Relaxed crystal structures

RbPrB12 (Fm-3m), relaxed in r2SCAN:
{"group": "Fm-3m", "cell": {"a": 8.398}, "sites": [["Rb", "4a", 0, 0, 0], ["Pr", "4b", 0.5, 0.5, 0.5], ["B", "48g", 0.1016, 0.25, 0.25]]}

RbPrB12Cl (Imm2), no spin, relaxed in r2SCAN:
{"group": "Imm2", "cell": {"a": 9.599, "b": 5.783, "c": 6.262}, "sites": [["Rb", "2a", 0, 0, 0], ["Pr", "2b", 0.5, 0, 0.892], ["Cl", "2b", 0.5, 0, 0.3424], ["B", "4c", 0.3387, 0, 0.4853], ["B", "4c", 0.0933, 0, 0.5204], ["B", "8e", 0.2173, 0.1585, 0.3656], ["B", "8e", 0.2452, 0.1578, 0.6569]]}

RbPrB12O (Imm2), no spin, relaxed in r2SCAN:
{"group": "Imm2", "cell": {"a": 9.143, "b": 5.815, "c": 6.066}, "sites": [["Rb", "2a", 0, 0, 0], ["Pr", "2b", 0.5, 0, 0.9811], ["O", "2b", 0.5, 0, 0.3779], ["B", "4c", 0.3582, 0, 0.468], ["B", "4c", 0.097, 0, 0.5254], ["B", "8e", 0.2213, 0.1546, 0.36], ["B", "8e", 0.2539, 0.1507, 0.6525]]}

RbPrB12O (Imm2), no spin, relaxed in r2SCAN:
{"group": "Imm2", "cell": {"a": 9.299, "b": 6.03, "c": 5.813}, "sites": [["Pr", "2a", 0, 0, 0], ["Rb", "2b", 0.5, 0, 0.9961], ["O", "2b", 0.5, 0, 0.4752], ["B", "4c", 0.3538, 0, 0.4994], ["B", "4c", 0.0951, 0, 0.5106], ["B", "8e", 0.2318, 0.1475, 0.3506], ["B", "8e", 0.2374, 0.1494, 0.6565]]}
